Relaxed structures from a DFT study of Al on Si's site at the C core of the Lomer edge dislocation in SiC (F-43m)

They can include metastable forms and reference structures, such as a clean host or a free molecule. Learned potentials proposed many of the starting structures, and made any amorphous part.

Carriers that the clean core traps (280 C and 280 Si atoms, charge +2), relaxed in r2SCAN:
560
Lattice="15.3561 -15.482 -1.5404 15.3562 15.482 1.5401 0 0 12.3218" pbc="T T T"
Si 15.318 -13.821 0.002
C 13.916 -12.655 0.001
C 16.969 -12.726 0.001
Si 15.751 -9.398 0
Si 18.83 -9.442 0
Si 12.74 -9.322 0.001
Si 9.73 -9.209 0
C 20.432 -8.353 0
C 14.277 -8.267 -0.001
C 17.314 -8.305 -0.001
C 8.188 -8.195 0
C 11.272 -8.209 0
Si 6.647 -5.162 0
Si 9.726 -5.162 0
Si 12.736 -5.074 -0.001
Si 15.732 -4.99 -0.001
Si 18.821 -4.949 -0.001
Si 21.967 -4.88 0
Si 25.121 -4.881 0
C 8.187 -4.177 0
C 5.175 -4.059 0.001
C 11.199 -4.058 -0.001
C 14.164 -3.904 -0.001
C 17.214 -3.858 -0.002
C 20.339 -3.789 -0.001
C 26.749 -3.79 0.001
C 23.544 -3.692 0
Si 7.035 -1.042 0.001
Si 9.338 -1.041 0
Si 4.181 -0.675 0.001
Si 12.19 -0.674 -0.001
Si 1.13 -0.582 0.002
Si 15.243 -0.581 -0.002
Si 18.351 -0.517 -0.002
Si 28.736 -0.517 0.002
Si 21.548 -0.368 -0.001
Si 25.541 -0.368 0.001
C 15.069 -14.905 1.542
Si 14.077 -11.567 1.541
Si 17.127 -11.632 1.541
C 18.761 -10.561 1.54
C 15.665 -10.491 1.54
C 12.677 -10.377 1.54
Si 8.187 -7.183 1.54
Si 11.274 -7.188 1.54
Si 14.29 -7.198 1.54
Si 17.327 -7.193 1.54
Si 20.436 -7.204 1.54
Si 23.544 -7.207 1.54
C 6.64 -6.176 1.541
C 9.736 -6.176 1.54
C 12.78 -6.119 1.539
C 15.788 -6.082 1.539
C 18.867 -6.074 1.539
C 21.988 -6.035 1.54
Si 8.187 -3.175 1.54
Si 5.249 -3.018 1.541
Si 11.124 -3.018 1.539
Si 14.038 -2.821 1.539
Si 17.094 -2.759 1.539
Si 20.255 -2.668 1.539
Si 26.833 -2.668 1.541
Si 23.545 -2.54 1.54
C 6.769 -2.049 1.541
C 9.605 -2.048 1.54
C 3.93 -1.756 1.542
C 12.443 -1.754 1.539
C 15.462 -1.666 1.539
C 18.557 -1.61 1.539
C 28.53 -1.611 1.542
C 21.771 -1.479 1.539
C 25.317 -1.48 1.541
Si 6.241 1.439 1.541
Si 10.131 1.44 1.54
Si 3.054 1.6 1.542
Si 13.319 1.601 1.539
Si 16.412 1.662 1.539
Si 19.436 1.755 1.539
Si 27.652 1.755 1.542
Si 22.255 2.08 1.539
Si 24.833 2.079 1.541
C 8.188 2.41 1.54
C 4.782 2.655 1.541
C 11.592 2.655 1.54
C 14.762 2.755 1.54
C 17.816 2.827 1.54
C 20.704 3.044 1.54
C 26.384 3.044 1.541
C 23.544 3.32 1.54
Si 6.623 5.947 1.54
Si 9.752 5.947 1.54
Si 12.901 6.04 1.54
Si 15.98 6.084 1.54
Si 18.991 6.16 1.54
Si 22.001 6.273 1.54
C 8.188 7.111 1.54
C 11.299 7.129 1.54
C 14.417 7.176 1.541
C 17.454 7.215 1.541
C 20.46 7.274 1.541
Si 18.994 10.408 1.541
Si 12.91 10.533 1.541
Si 15.998 10.492 1.542
C 14.517 11.623 1.542
C 17.566 11.577 1.542
Si 15.318 -13.821 3.082
C 13.916 -12.655 3.081
C 16.969 -12.726 3.081
Si 15.751 -9.398 3.08
Si 18.83 -9.442 3.08
Si 12.74 -9.322 3.081
Si 9.73 -9.209 3.081
C 20.432 -8.353 3.08
C 14.277 -8.267 3.08
C 17.314 -8.305 3.08
C 8.188 -8.195 3.081
C 11.272 -8.209 3.08
Si 6.647 -5.162 3.081
Si 9.726 -5.162 3.08
Si 12.736 -5.074 3.079
Si 15.732 -4.99 3.079
Si 18.821 -4.949 3.079
Si 21.967 -4.88 3.08
Si 25.121 -4.881 3.081
C 8.187 -4.177 3.08
C 5.175 -4.059 3.082
C 11.199 -4.058 3.079
C 14.164 -3.904 3.079
C 17.214 -3.858 3.079
C 20.339 -3.789 3.079
C 26.749 -3.79 3.081
C 23.544 -3.692 3.08
Si 7.035 -1.042 3.081
Si 9.338 -1.041 3.08
Si 4.181 -0.675 3.082
Si 12.19 -0.674 3.079
Si 1.13 -0.582 3.082
Si 15.243 -0.581 3.079
Si 18.351 -0.517 3.079
Si 28.736 -0.517 3.082
Si 21.548 -0.368 3.079
Si 25.541 -0.368 3.082
C 5.902 0.38 3.081
C 10.472 0.38 3.08
C 2.801 0.517 3.082
C 13.572 0.518 3.079
C 16.662 0.578 3.079
C 19.76 0.673 3.079
C 27.328 0.672 3.082
C 22.728 1.066 3.079
C 24.36 1.066 3.081
Si 8.188 3.581 3.081
Si 4.91 3.763 3.081
Si 11.464 3.763 3.08
Si 14.603 3.85 3.08
Si 17.654 3.916 3.079
Si 20.608 4.096 3.079
Si 26.48 4.096 3.081
Si 23.544 4.284 3.08
C 6.597 4.784 3.081
C 9.778 4.784 3.08
C 12.97 4.92 3.081
C 16.066 4.99 3.081
C 19.055 5.105 3.081
C 22.014 5.268 3.08
C 25.075 5.268 3.081
Si 11.295 8.278 3.081
Si 14.404 8.289 3.081
Si 17.441 8.284 3.081
Si 20.456 8.295 3.08
C 9.743 9.447 3.081
C 12.864 9.407 3.082
C 15.943 9.399 3.082
C 18.951 9.363 3.082
Si 14.636 12.723 3.082
Si 17.691 12.66 3.082
C 16.268 13.814 3.082
C 15.069 -14.905 4.622
Si 14.077 -11.567 4.622
Si 17.127 -11.632 4.621
C 18.761 -10.561 4.621
C 15.665 -10.491 4.621
C 12.677 -10.377 4.621
Si 8.187 -7.183 4.621
Si 11.274 -7.188 4.621
Si 14.29 -7.198 4.62
Si 17.327 -7.193 4.62
Si 20.436 -7.204 4.62
Si 23.544 -7.207 4.621
C 6.64 -6.176 4.621
C 9.736 -6.176 4.62
C 12.78 -6.119 4.619
C 15.788 -6.082 4.619
C 18.867 -6.074 4.62
C 21.988 -6.035 4.62
Si 8.187 -3.175 4.621
Si 5.249 -3.018 4.622
Si 11.124 -3.018 4.62
Si 14.038 -2.821 4.619
Si 17.094 -2.759 4.619
Si 20.255 -2.668 4.62
Si 26.833 -2.668 4.622
Si 23.545 -2.54 4.621
C 6.769 -2.049 4.621
C 9.605 -2.048 4.62
C 3.93 -1.756 4.622
C 12.443 -1.754 4.619
C 15.462 -1.666 4.619
C 18.557 -1.61 4.619
C 28.53 -1.611 4.622
C 21.771 -1.479 4.62
C 25.317 -1.48 4.622
Si 6.241 1.439 4.621
Si 10.131 1.44 4.62
Si 3.054 1.6 4.622
Si 13.319 1.601 4.62
Si 16.412 1.662 4.619
Si 19.436 1.755 4.619
Si 27.652 1.755 4.622
Si 22.256 2.08 4.619
Si 24.834 2.079 4.622
C 8.188 2.41 4.621
C 4.782 2.655 4.621
C 11.592 2.655 4.62
C 14.762 2.755 4.62
C 17.816 2.827 4.62
C 20.704 3.044 4.62
C 26.384 3.044 4.621
C 23.544 3.32 4.621
Si 6.623 5.947 4.621
Si 9.752 5.947 4.621
Si 12.901 6.04 4.621
Si 15.98 6.084 4.621
Si 18.991 6.16 4.62
Si 22.001 6.273 4.62
C 8.188 7.111 4.621
C 11.299 7.129 4.621
C 14.417 7.176 4.621
C 17.454 7.215 4.622
C 20.46 7.274 4.621
Si 18.994 10.408 4.622
Si 12.91 10.533 4.622
Si 15.998 10.492 4.622
C 14.517 11.623 4.622
C 17.566 11.577 4.622
Si 15.318 -13.821 6.163
C 13.916 -12.655 6.162
C 16.969 -12.726 6.162
Si 15.751 -9.398 6.161
Si 18.83 -9.442 6.161
Si 12.74 -9.322 6.161
Si 9.73 -9.209 6.161
C 20.432 -8.353 6.161
C 14.277 -8.267 6.16
C 17.314 -8.305 6.16
C 8.188 -8.195 6.161
C 11.272 -8.209 6.161
Si 6.647 -5.162 6.161
Si 9.726 -5.162 6.161
Si 12.736 -5.074 6.16
Si 15.732 -4.99 6.16
Si 18.821 -4.949 6.16
Si 21.967 -4.88 6.161
Si 25.121 -4.881 6.161
C 8.187 -4.177 6.161
C 5.175 -4.059 6.162
C 11.199 -4.058 6.16
C 14.164 -3.904 6.159
C 17.214 -3.858 6.159
C 20.339 -3.789 6.16
C 26.749 -3.79 6.162
C 23.544 -3.692 6.161
Si 7.035 -1.042 6.161
Si 9.338 -1.041 6.16
Si 4.181 -0.675 6.162
Si 12.19 -0.674 6.16
Si 1.13 -0.582 6.163
Si 15.243 -0.581 6.159
Si 18.351 -0.517 6.159
Si 28.736 -0.517 6.163
Si 21.548 -0.368 6.16
Si 25.541 -0.368 6.162
C 5.902 0.38 6.162
C 10.472 0.38 6.16
C 2.801 0.517 6.162
C 13.572 0.518 6.16
C 16.662 0.578 6.16
C 19.76 0.673 6.16
C 27.328 0.672 6.162
C 22.728 1.066 6.16
C 24.36 1.066 6.162
Si 8.188 3.581 6.161
Si 4.91 3.763 6.161
Si 11.464 3.763 6.161
Si 14.603 3.85 6.16
Si 17.654 3.916 6.16
Si 20.608 4.096 6.16
Si 26.48 4.095 6.162
Si 23.544 4.284 6.161
C 6.597 4.784 6.161
C 9.778 4.784 6.161
C 12.97 4.92 6.161
C 16.066 4.99 6.161
C 19.055 5.105 6.161
C 22.014 5.268 6.161
C 25.075 5.268 6.161
Si 11.295 8.278 6.162
Si 14.404 8.289 6.162
Si 17.441 8.284 6.162
Si 20.456 8.295 6.161
C 9.743 9.447 6.161
C 12.864 9.407 6.162
C 15.943 9.399 6.162
C 18.951 9.363 6.162
Si 14.636 12.723 6.163
Si 17.691 12.66 6.162
C 16.268 13.814 6.163
C 15.069 -14.905 7.703
Si 14.077 -11.567 7.702
Si 17.127 -11.632 7.702
C 18.761 -10.561 7.701
C 15.665 -10.491 7.701
C 12.677 -10.377 7.701
Si 8.187 -7.183 7.701
Si 11.274 -7.188 7.701
Si 14.29 -7.198 7.701
Si 17.327 -7.193 7.7
Si 20.436 -7.204 7.701
Si 23.544 -7.207 7.701
C 6.64 -6.176 7.702
C 9.736 -6.176 7.701
C 12.78 -6.119 7.7
C 15.788 -6.082 7.7
C 18.867 -6.074 7.7
C 21.988 -6.035 7.701
Si 8.187 -3.175 7.701
Si 5.249 -3.018 7.702
Si 11.125 -3.018 7.7
Si 14.038 -2.821 7.7
Si 17.094 -2.759 7.7
Si 20.255 -2.668 7.7
Si 26.833 -2.668 7.702
Si 23.545 -2.539 7.701
C 6.769 -2.049 7.702
C 9.605 -2.048 7.7
C 3.93 -1.756 7.703
C 12.443 -1.754 7.7
C 15.462 -1.666 7.7
C 18.557 -1.61 7.7
C 28.53 -1.61 7.703
C 21.771 -1.479 7.7
C 25.317 -1.479 7.702
Si 6.241 1.439 7.702
Si 10.131 1.44 7.701
Si 3.054 1.6 7.702
Si 13.319 1.601 7.7
Si 16.412 1.662 7.699
Si 19.436 1.755 7.7
Si 27.652 1.755 7.703
Si 22.256 2.08 7.7
Si 24.834 2.08 7.702
C 8.188 2.41 7.701
C 4.782 2.655 7.702
C 11.592 2.655 7.701
C 14.762 2.755 7.701
C 17.816 2.827 7.701
C 20.704 3.044 7.701
C 26.384 3.044 7.702
C 23.544 3.32 7.701
Si 6.623 5.947 7.701
Si 9.752 5.947 7.701
Si 12.901 6.04 7.701
Si 15.98 6.084 7.701
Si 18.991 6.16 7.7
Si 22.001 6.273 7.701
C 8.188 7.111 7.701
C 11.299 7.129 7.702
C 14.417 7.176 7.702
C 17.454 7.215 7.702
C 20.46 7.274 7.702
Si 18.994 10.408 7.702
Si 12.91 10.533 7.702
Si 15.998 10.492 7.702
C 14.517 11.623 7.703
C 17.566 11.577 7.703
Si 15.318 -13.821 9.243
C 13.916 -12.655 9.242
C 16.969 -12.726 9.242
Si 15.751 -9.398 9.241
Si 18.83 -9.442 9.241
Si 12.74 -9.322 9.242
Si 9.73 -9.209 9.242
C 20.432 -8.353 9.241
C 14.277 -8.267 9.24
C 17.314 -8.305 9.241
C 8.188 -8.195 9.241
C 11.272 -8.209 9.241
Si 6.647 -5.162 9.242
Si 9.726 -5.162 9.241
Si 12.736 -5.074 9.24
Si 15.732 -4.99 9.24
Si 18.821 -4.949 9.24
Si 21.967 -4.88 9.241
Si 25.121 -4.881 9.242
C 8.187 -4.177 9.241
C 5.175 -4.059 9.243
C 11.199 -4.058 9.24
C 14.164 -3.904 9.24
C 17.214 -3.858 9.24
C 20.339 -3.789 9.24
C 26.749 -3.79 9.242
C 23.544 -3.692 9.241
Si 7.035 -1.042 9.242
Si 9.338 -1.041 9.241
Si 4.181 -0.675 9.243
Si 12.19 -0.674 9.24
Si 1.13 -0.582 9.243
Si 15.243 -0.581 9.24
Si 18.351 -0.517 9.24
Si 28.736 -0.517 9.243
Si 21.548 -0.368 9.24
Si 25.541 -0.368 9.242
C 5.902 0.38 9.242
C 10.472 0.38 9.241
C 2.801 0.517 9.243
C 13.572 0.518 9.24
C 16.662 0.578 9.24
C 19.76 0.673 9.24
C 27.328 0.672 9.242
C 22.728 1.066 9.24
C 24.36 1.066 9.242
Si 8.188 3.581 9.242
Si 4.91 3.763 9.242
Si 11.464 3.763 9.241
Si 14.603 3.85 9.241
Si 17.654 3.916 9.24
Si 20.608 4.096 9.24
Si 26.48 4.095 9.242
Si 23.544 4.284 9.241
C 6.597 4.784 9.242
C 9.778 4.784 9.241
C 12.97 4.92 9.241
C 16.066 4.99 9.242
C 19.055 5.105 9.241
C 22.014 5.268 9.241
C 25.075 5.268 9.241
Si 11.295 8.278 9.242
Si 14.404 8.289 9.242
Si 17.441 8.284 9.242
Si 20.456 8.295 9.241
C 9.743 9.447 9.242
C 12.864 9.407 9.242
C 15.943 9.399 9.243
C 18.951 9.363 9.243
Si 14.636 12.723 9.243
Si 17.691 12.66 9.243
C 16.268 13.814 9.243
C 15.069 -14.905 10.783
Si 14.077 -11.567 10.783
Si 17.127 -11.632 10.782
C 18.761 -10.561 10.782
C 15.665 -10.491 10.781
C 12.677 -10.377 10.781
Si 8.187 -7.183 10.782
Si 11.274 -7.188 10.781
Si 14.29 -7.198 10.781
Si 17.327 -7.193 10.781
Si 20.436 -7.204 10.781
Si 23.544 -7.207 10.782
C 6.64 -6.176 10.782
C 9.736 -6.176 10.781
C 12.78 -6.119 10.78
C 15.788 -6.082 10.78
C 18.867 -6.074 10.781
C 21.988 -6.035 10.781
Si 8.187 -3.175 10.782
Si 5.249 -3.018 10.783
Si 11.125 -3.018 10.781
Si 14.038 -2.821 10.78
Si 17.094 -2.759 10.78
Si 20.255 -2.668 10.78
Si 26.833 -2.668 10.783
Si 23.545 -2.539 10.782
C 6.769 -2.049 10.782
C 9.605 -2.048 10.781
C 3.93 -1.756 10.783
C 12.443 -1.754 10.78
C 15.462 -1.666 10.78
C 18.557 -1.61 10.78
C 28.53 -1.611 10.783
C 21.771 -1.479 10.781
C 25.317 -1.479 10.782
Si 6.241 1.439 10.782
Si 10.131 1.44 10.781
Si 3.054 1.6 10.783
Si 13.319 1.601 10.781
Si 16.412 1.662 10.78
Si 19.436 1.755 10.78
Si 27.652 1.755 10.783
Si 22.256 2.08 10.78
Si 24.834 2.079 10.783
C 8.188 2.41 10.782
C 4.782 2.655 10.782
C 11.592 2.655 10.781
C 14.762 2.755 10.781
C 17.816 2.827 10.781
C 20.704 3.044 10.781
C 26.384 3.044 10.782
C 23.544 3.32 10.781
Si 6.623 5.947 10.782
Si 9.752 5.947 10.782
Si 12.901 6.04 10.782
Si 15.98 6.084 10.782
Si 18.991 6.16 10.781
Si 22.001 6.273 10.781
C 8.188 7.111 10.782
C 11.299 7.129 10.782
C 14.417 7.176 10.782
C 17.454 7.215 10.783
C 20.46 7.274 10.782
Si 18.994 10.409 10.783
Si 12.91 10.533 10.783
Si 15.998 10.492 10.783
C 14.517 11.623 10.783
C 17.566 11.577 10.783
C 5.902 0.38 12.323
C 10.472 0.38 12.321
C 2.801 0.517 12.323
C 13.572 0.518 12.321
C 16.662 0.578 12.321
C 19.76 0.673 12.321
C 27.328 0.672 12.323
C 22.728 1.066 12.321
C 24.36 1.066 12.323
Si 8.188 3.581 12.322
Si 4.91 3.763 12.322
Si 11.464 3.763 12.322
Si 14.603 3.85 12.321
Si 17.654 3.916 12.321
Si 20.608 4.096 12.321
Si 26.48 4.095 12.323
Si 23.544 4.284 12.322
C 6.597 4.784 12.322
C 9.778 4.784 12.322
C 12.97 4.92 12.322
C 16.066 4.99 12.322
C 19.055 5.105 12.322
C 22.014 5.268 12.321
C 25.075 5.268 12.322
Si 11.295 8.278 12.322
Si 14.404 8.289 12.323
Si 17.441 8.284 12.322
Si 20.456 8.295 12.322
C 9.743 9.447 12.322
C 12.864 9.407 12.323
C 15.943 9.399 12.323
C 18.951 9.363 12.323
Si 14.636 12.723 12.323
Si 17.691 12.66 12.323
C 16.268 13.814 12.324
